Relaxed structures from a DFT study of an O vacancy near the interface of amorphous HfO2 on amorphous InGaZnO4

They can include metastable forms and reference structures, such as a clean host or a free molecule. Learned potentials proposed many of the starting structures, and made any amorphous part.

A reaction's end (Ga20Hf40In20O159Zn20), relaxed in HSE06:
259
Lattice="11 0 0 0 11 0 0 0 26.3517" pbc="T T T"
O 7.918 1.105 0.068
O 6.058 8.445 0.083
In 1.711 9.357 0.249
O 4.372 5.726 0.402
O 5.188 0.133 0.485
O 3.431 8.311 0.633
Ga 0.851 4.33 0.726
In 9.61 2.1 0.947
O 10.387 5.602 0.881
Zn 5.223 2.058 1.022
O 0.201 7.974 1.148
Zn 6.985 7.471 1.514
O 7.682 9.802 1.499
O 7.176 5.403 1.678
In 4.87 9.582 1.786
In 9.711 9.523 1.89
O 0.762 10.292 1.89
In 1.897 1.048 1.951
O 0.738 2.832 2.001
O 1.851 5.371 1.973
Zn 7.28 0.608 2.07
In 3.618 6.648 2.1
O 3.642 2.2 2.242
Ga 8.995 5.497 2.219
O 8.757 7.429 2.317
O 6.578 2.416 2.427
Ga 0.663 6.772 2.487
O 9.254 0.875 2.697
O 9.231 3.663 2.655
O 5.353 7.742 2.697
O 3.238 10.455 2.811
Zn 2.999 3.841 2.946
Zn 6.201 4.219 2.952
O 2.021 7.813 3.132
O 5.876 10.821 3.39
O 4.54 5.035 3.527
O 10.47 5.928 3.633
Ga 1.719 9.612 3.603
Zn 4.279 0.934 3.708
In 0.107 3.854 3.808
Zn 8.145 2.454 3.883
O 10.241 9.272 3.947
O 1.228 0.573 4.119
O 7.684 5.9 4.52
In 9.09 7.571 4.526
In 10.188 0.341 4.615
O 2.005 4.117 4.587
In 5.827 7.037 4.583
Ga 6.809 10.313 4.865
O 7.217 8.564 4.992
O 6.75 3.261 5.079
O 3.789 7.036 5.133
O 10.215 2.624 5.194
O 8.143 0.615 5.252
O 3.729 1.675 5.384
O 2.119 9.44 5.47
In 3.593 4.999 5.588
Ga 7.229 4.801 5.943
In 2.036 0.59 6.115
Zn 5.39 2.101 6.101
O 5.647 5.682 6.34
Ga 3.157 8.19 6.376
O 5.922 10.934 6.361
O 9.921 7.467 6.456
O 10.959 10.707 6.5
Zn 0.402 8.759 6.746
Ga 10.619 3.023 6.952
Ga 7.7 0.906 7.091
O 0.066 4.74 7.428
O 8.323 4.868 7.423
O 1.84 7.446 7.422
Ga 4.833 9.874 7.482
O 0.981 1.895 7.606
O 3.266 4.507 7.557
Ga 9.756 6.063 7.582
O 6.45 2.177 7.703
Zn 5.428 7.153 7.667
O 3.147 10.718 7.743
O 9.171 2.136 7.757
Zn 1.724 5.615 8.11
O 8.45 10.561 8.083
In 10.379 0.359 8.434
O 7.094 7.322 8.63
O 0.576 9.527 8.847
In 7.782 3.412 8.922
O 5.707 10.351 9.032
Zn 2.014 2.257 9.161
Ga 4.199 4.534 9.228
O 4.47 6.452 9.207
O 10.217 6.646 9.324
In 7.53 9.191 9.276
Ga 2.351 10.004 9.272
Zn 5.456 1.329 9.411
O 3.917 2.682 9.535
O 6.08 4.479 9.962
O 3.591 8.897 10.035
O 2.384 5.383 10.103
Ga 10.874 8.307 10.056
O 2.125 0.471 10.294
O 7.126 1.941 10.283
O 10.058 0.898 10.392
In 6.293 6.591 10.491
Ga 3.128 7.122 10.531
O 8.969 3.941 10.612
O 9.252 8.995 10.59
Ga 9.589 5.667 10.778
O 1.328 2.752 10.94
O 1.357 7.87 11.062
O 6.466 8.751 11.094
Ga 4.897 9.817 11.102
O 5.005 0.645 11.277
In 8.296 0.675 11.369
Zn 0.615 0.616 11.551
In 3.369 1.839 11.559
Ga 1.685 4.4 11.627
O 8.133 6.422 11.58
Zn 6.76 3.356 11.681
O 4.526 6.709 11.831
O 10.971 5.196 11.892
O 3.464 3.905 12.154
In 9.851 3.236 12.47
In 8.556 8.437 12.522
O 0.279 9.949 12.559
O 4.239 9.405 12.797
O 7.922 2.17 12.889
Ga 4.447 5.219 12.87
Ga 1.03 8.319 12.943
O 8.065 10.502 13.007
O 6.165 4.518 13.136
O 10.771 1.566 13.193
O 2.645 1.029 13.322
O 10.366 7.479 13.335
O 1.992 6.704 13.438
Zn 5.536 8.272 13.51
O 1.15 3.92 13.587
Zn 7.736 5.784 13.692
O 7.23 7.623 13.834
Zn 10.275 10.719 13.949
O 9.377 4.61 13.98
Hf 0.213 5.731 14.114
Zn 3.261 10.328 14.139
Hf 1.43 2.126 14.46
Hf 7.422 0.977 14.625
O 4.252 5.532 14.696
O 1.838 8.862 14.733
O 5.656 2.268 15.085
Hf 2.979 7.154 15.254
O 4.714 8.213 15.337
Hf 5.653 4.248 15.398
O 8.966 10.894 15.379
O 0.668 0.321 15.508
O 8.443 2.362 15.709
O 7.337 5.189 15.654
O 6.09 10.841 15.725
O 2.877 2.623 15.844
O 1.643 5.68 15.812
O 0.105 2.794 15.937
O 10.197 6.016 15.9
O 3.347 10.744 16.052
Hf 9.177 4.279 16.186
Hf 4.524 1.266 16.529
Hf 10.005 1.163 16.564
Hf 1.319 9.745 16.711
Hf 5.842 9.048 16.782
O 7.516 8.054 16.939
O 2.403 7.868 17.13
O 10.807 8.267 17.128
O 5.386 4.303 17.336
Hf 0.595 6.415 17.428
Hf 1.762 3.356 17.475
O 10.882 4.348 17.645
O 10.486 10.612 17.808
O 5.099 7.427 17.925
O 5.855 1.486 18.043
O 8.308 4.632 17.952
Hf 9.048 8.764 18.135
Hf 6.748 6.121 18.16
O 9.338 1.982 18.29
O 3.474 2.289 18.257
O 2.259 10.275 18.352
O 2.1 5.155 18.541
O 5.104 9.942 18.517
O 7.964 10.41 18.557
O 1.036 1.996 18.667
Hf 3.548 8.517 19.015
Hf 5.22 3.225 19.151
O 8.132 7.197 19.203
Hf 9.834 3.773 19.294
O 10.596 6.149 19.314
Hf 9.684 0.416 19.637
Hf 6.32 0.268 19.743
Hf 2.56 0.856 19.683
O 5.842 5.304 19.701
O 1.677 7.785 19.692
O 9.99 8.99 19.963
O 6.839 2.522 20.179
O 4.561 1.288 20.37
Hf 1.382 5.778 20.361
O 8.642 4.776 20.528
O 0.533 0.181 20.612
O 3.002 9.939 20.616
O 9.723 2.197 20.736
O 0.419 4.049 20.726
O 4.268 7.614 20.66
O 4.173 3.843 20.787
O 8.117 0.18 20.916
Hf 9.263 6.681 20.904
Hf 0.806 9.136 21.032
O 2.276 2.011 21.389
O 5.999 9.935 21.439
Hf 4.675 5.734 21.586
Hf 7.532 3.57 21.744
O 0.164 7.036 21.74
Hf 0.385 2.249 21.874
O 7.933 7.834 21.862
O 2.548 5.942 21.973
Hf 4.194 9.248 22.247
Hf 4.132 2.347 22.316
O 6.513 5.234 22.281
Hf 7.916 9.783 22.38
O 2.083 8.698 22.6
O 10.084 9.563 22.571
O 4.053 0.253 22.845
O 6.173 2.452 22.896
O 8.95 5.627 22.852
O 5.089 7.41 23.085
O 8.749 2.879 23.214
O 4.15 4.298 23.203
Hf 1.536 6.971 23.433
O 0.608 0.826 23.459
O 0.415 3.398 23.533
Hf 7.264 6.741 23.562
O 8.525 0.123 24.021
O 7.263 8.787 24.101
O 3.26 2.136 24.303
Hf 9.697 4.423 24.327
Hf 10.414 10.413 24.37
O 3.983 9.298 24.487
O 6.136 0.338 24.594
Hf 7.355 2.001 24.556
O 0.104 6.028 24.587
O 2.96 6.357 24.684
Hf 4.14 0.265 24.875
O 5.904 5.883 24.881
O 0.634 8.64 24.901
Hf 1.201 2.063 25.008
Hf 3.967 4.362 25.162
O 8.509 6.409 25.244
Hf 4.587 7.447 25.273
O 8.185 3.669 25.503
O 5.526 3.113 25.77
Hf 7.311 10.045 25.774
O 10.825 0.78 25.935
O 10.704 3.318 25.941
Hf 10.177 7.279 25.861
O 9.324 9.252 25.885
O 2.226 3.705 26
O 2.398 0.401 26.136
Zn 6.785 4.795 26.24
